Relaxed crystal structures

ScTiVN3 (P3m1), relaxed in r2SCAN:
{"group": "P3m1", "cell": {"a": 3.054, "c": 7.339}, "sites": [["Sc", "1a", 0, 0, 0], ["N", "1b", "1/3", "2/3", 0.1869], ["Ti", "1c", "2/3", "1/3", 0.3551], ["N", "1a", 0, 0, 0.5056], ["V", "1b", "1/3", "2/3", 0.6649], ["N", "1c", "2/3", "1/3", 0.8291]]}

Mg5ZnTi4V2N12 (C2/m), relaxed in r2SCAN:
{"group": "C2/m", "cell": {"a": 5.208, "b": 8.975, "c": 10.145, "beta": 100.21}, "sites": [["Zn", "2a", 0, 0, 0], ["Mg", "4g", 0, 0.3296, 0], ["Mg", "2d", 0, 0.5, 0.5], ["Mg", "4h", 0, 0.1642, 0.5], ["V", "4i", 0.7154, 0, 0.241], ["Ti", "8j", 0.7241, 0.329, 0.2544], ["N", "4i", 0.3968, 0, 0.136], ["N", "8j", 0.3769, 0.3334, 0.1344], ["N", "4i", 0.1227, 0, 0.3643], ["N", "8j", 0.1216, 0.3322, 0.3656]]}

ScTiVN3 (Imm2), relaxed in r2SCAN:
{"group": "Imm2", "cell": {"a": 3.039, "b": 4.295, "c": 9.116}, "sites": [["Sc", "2a", 0, 0, 0], ["Ti", "2a", 0, 0, 0.3326], ["V", "2a", 0, 0, 0.665], ["N", "2b", 0, 0.5, 0.9914], ["N", "2b", 0, 0.5, 0.3291], ["N", "2b", 0, 0.5, 0.6733]]}

MgTi2V2N5 (C2/m), relaxed in r2SCAN:
{"group": "I2/m", "cell": {"a": 6.704, "b": 4.177, "c": 6.641, "beta": 89.35}, "sites": [["Mg", "2a", 0, 0, 0], ["V", "4i", 0.1986, 0, 0.3963], ["Ti", "4i", 0.5948, 0, 0.2048], ["N", "2b", 0, 0.5, 0], ["N", "4i", 0.6941, 0, 0.9026], ["N", "4i", 0.1034, 0, 0.6979]]}

MgScTi3V3N8 (R-3m), relaxed in r2SCAN:
{"group": "R-3m", "cell": {"a": 5.989, "c": 14.72}, "sites": [["Sc", "3a", 0, 0, 0], ["Mg", "3b", 0, 0, 0.5], ["V", "9e", 0.5, 0, 0], ["Ti", "9d", 0.5, 0, 0.5], ["N", "6c", 0, 0, 0.249], ["N", "18h", 0.5006, 0.4994, 0.2476]]}

LiTi4V3N8 (R-3m), relaxed in r2SCAN:
{"group": "R-3m", "cell": {"a": 5.908, "c": 14.5}, "sites": [["Ti", "3a", 0, 0, 0], ["Li", "3b", 0, 0, 0.5], ["V", "9e", 0.5, 0, 0], ["Ti", "9d", 0.5, 0, 0.5], ["N", "6c", 0, 0, 0.2493], ["N", "18h", 0.5035, 0.4965, 0.2504]]}

MgScTi3V3N8 (Cm), relaxed in r2SCAN:
{"group": "Cm", "cell": {"a": 9.546, "b": 4.223, "c": 8.461, "beta": 116.51}, "sites": [["V", "2a", 0, 0, 0], ["Sc", "2a", 0.7524, 0, 0.1309], ["Ti", "2a", 0.5075, 0, 0.2656], ["V", "2a", 0.2513, 0, 0.3834], ["Mg", "2a", 0.0023, 0, 0.5036], ["V", "2a", 0.7551, 0, 0.6294], ["Ti", "2a", 0.5004, 0, 0.7445], ["Ti", "2a", 0.2544, 0, 0.877], ["N", "2a", 0.4964, 0, 0.9996], ["N", "2a", 0.2554, 0, 0.127], ["N", "2a", 0.006, 0, 0.256], ["N", "2a", 0.7477, 0, 0.3811], ["N", "2a", 0.5041, 0, 0.5047], ["N", "2a", 0.2578, 0, 0.6344], ["N", "2a", 0.0058, 0, 0.7537], ["N", "2a", 0.7497, 0, 0.8733]]}

Li4ZnTi8V4N17 (I4/m), relaxed in PBEsol:
{"group": "I4/m", "cell": {"a": 12.074, "c": 4.108}, "sites": [["Zn", "2a", 0, 0, 0], ["Li", "8h", 0.2356, 0.057, 0], ["V", "8h", 0.2886, 0.8203, 0], ["Ti", "8h", 0.5275, 0.875, 0], ["Ti", "8h", 0.355, 0.5913, 0], ["N", "2b", 0, 0, 0.5], ["N", "8h", 0.1551, 0.9042, 0], ["N", "8h", 0.3856, 0.9684, 0], ["N", "8h", 0.2084, 0.6759, 0], ["N", "8h", 0.4404, 0.7367, 0]]}

Li4ZnTi8V4N17 (I4/m), relaxed in r2SCAN:
{"group": "I4/m", "cell": {"a": 12.187, "c": 4.133}, "sites": [["Zn", "2a", 0, 0, 0], ["Li", "8h", 0.2361, 0.0569, 0], ["V", "8h", 0.2866, 0.8216, 0], ["Ti", "8h", 0.5255, 0.8724, 0], ["Ti", "8h", 0.3563, 0.5926, 0], ["N", "2b", 0, 0, 0.5], ["N", "8h", 0.154, 0.9038, 0], ["N", "8h", 0.3863, 0.9662, 0], ["N", "8h", 0.2101, 0.6747, 0], ["N", "8h", 0.4416, 0.7369, 0]]}

CaTi2V2N5 (C2/m), relaxed in PBEsol:
{"group": "I2/m", "cell": {"a": 6.715, "b": 4.269, "c": 6.737, "beta": 89.09}, "sites": [["Ca", "2a", 0, 0, 0], ["V", "4i", 0.1823, 0, 0.401], ["Ti", "4i", 0.5967, 0, 0.2055], ["N", "2b", 0, 0.5, 0], ["N", "4i", 0.6822, 0, 0.894], ["N", "4i", 0.1051, 0, 0.6853]]}

CaMgSc2Ti5V6N15 (C2), relaxed in r2SCAN:
{"group": "I2", "cell": {"a": 6.83, "b": 12.783, "c": 6.737, "beta": 89.65}, "sites": [["Ca", "2a", 0, -0.0002, 0], ["Mg", "2a", 0, 0.3348, 0], ["Ti", "2a", 0, 0.6665, 0], ["V", "4c", 0.2022, -0.0023, 0.3971], ["V", "4c", 0.2016, 0.3339, 0.3953], ["V", "4c", 0.1947, 0.6682, 0.3993], ["Ti", "4c", 0.5939, -0.0029, 0.202], ["Ti", "4c", 0.5984, 0.3338, 0.1955], ["Sc", "4c", 0.5957, 0.6684, 0.2032], ["N", "2a", 0, 0.1752, 0], ["N", "2a", 0, 0.5014, 0], ["N", "2a", 0, 0.823, 0], ["N", "4c", 0.6807, 0.0004, 0.8997], ["N", "4c", 0.6907, 0.3329, 0.9021], ["N", "4c", 0.71, 0.6661, 0.8961], ["N", "4c", 0.1081, 0.9945, 0.6831], ["N", "4c", 0.1053, 0.3389, 0.6956], ["N", "4c", 0.0967, 0.6665, 0.704]]}

Mg2Sc2Ti5V6N15 (C2/m), relaxed in r2SCAN:
{"group": "I2/m", "cell": {"a": 6.763, "b": 12.673, "c": 6.691, "beta": 89.58}, "sites": [["Ti", "2a", 0, 0, 0], ["Mg", "4g", 0, 0.3345, 0], ["V", "4i", 0.1949, 0, 0.3999], ["V", "8j", 0.2023, 0.3311, 0.396], ["Sc", "4i", 0.5952, 0, 0.2041], ["Ti", "8j", 0.5961, 0.3307, 0.2002], ["N", "4g", 0, 0.1647, 0], ["N", "2b", 0, 0.5, 0], ["N", "4i", 0.7103, 0, 0.8961], ["N", "8j", 0.6925, 0.3338, 0.903], ["N", "4i", 0.096, 0, 0.7044], ["N", "8j", 0.1039, 0.3281, 0.6963]]}

NaSc3Ti5V6N15 (C2), relaxed in PBEsol:
{"group": "I2", "cell": {"a": 6.643, "b": 12.7, "c": 6.656, "beta": 89.6}, "sites": [["Na", "2a", 0, -0.001, 0], ["Sc", "2a", 0, 0.3321, 0], ["Ti", "2a", 0, 0.6653, 0], ["V", "4c", 0.2173, 0.9983, 0.3971], ["V", "4c", 0.1881, 0.348, 0.3998], ["V", "4c", 0.1895, 0.653, 0.4003], ["Ti", "4c", 0.6016, 1.0004, 0.2054], ["Ti", "4c", 0.5924, 0.3363, 0.2064], ["Sc", "4c", 0.5966, 0.6632, 0.2006], ["N", "2a", 0, 0.1692, 0], ["N", "2a", 0, 0.5012, 0], ["N", "2a", 0, 0.8271, 0], ["N", "4c", 0.6907, 0.0006, 0.9007], ["N", "4c", 0.6932, 0.3324, 0.8941], ["N", "4c", 0.71, 0.6673, 0.8899], ["N", "4c", 0.0989, 0.9945, 0.6789], ["N", "4c", 0.1041, 0.3364, 0.6934], ["N", "4c", 0.0951, 0.6668, 0.7]]}

NaSc3Ti5V6N15 (C2), relaxed in r2SCAN:
{"group": "I2", "cell": {"a": 6.78, "b": 12.806, "c": 6.72, "beta": 89.83}, "sites": [["Na", "2a", 0, -0.0008, 0], ["Sc", "2a", 0, 0.3349, 0], ["Ti", "2a", 0, 0.6643, 0], ["V", "4c", 0.2048, 1.0012, 0.3895], ["V", "4c", 0.2025, 0.3359, 0.3992], ["V", "4c", 0.1974, 0.6612, 0.3974], ["Ti", "4c", 0.6036, 0.9979, 0.1929], ["Ti", "4c", 0.5915, 0.3375, 0.2025], ["Sc", "4c", 0.5973, 0.665, 0.203], ["N", "2a", 0, 0.1719, 0], ["N", "2a", 0, 0.5039, 0], ["N", "2a", 0, 0.8248, 0], ["N", "4c", 0.6843, 0.001, 0.9], ["N", "4c", 0.6896, 0.3329, 0.9018], ["N", "4c", 0.7095, 0.665, 0.8946], ["N", "4c", 0.1065, 0.994, 0.6844], ["N", "4c", 0.1054, 0.3378, 0.6963], ["N", "4c", 0.095, 0.6656, 0.7028]]}
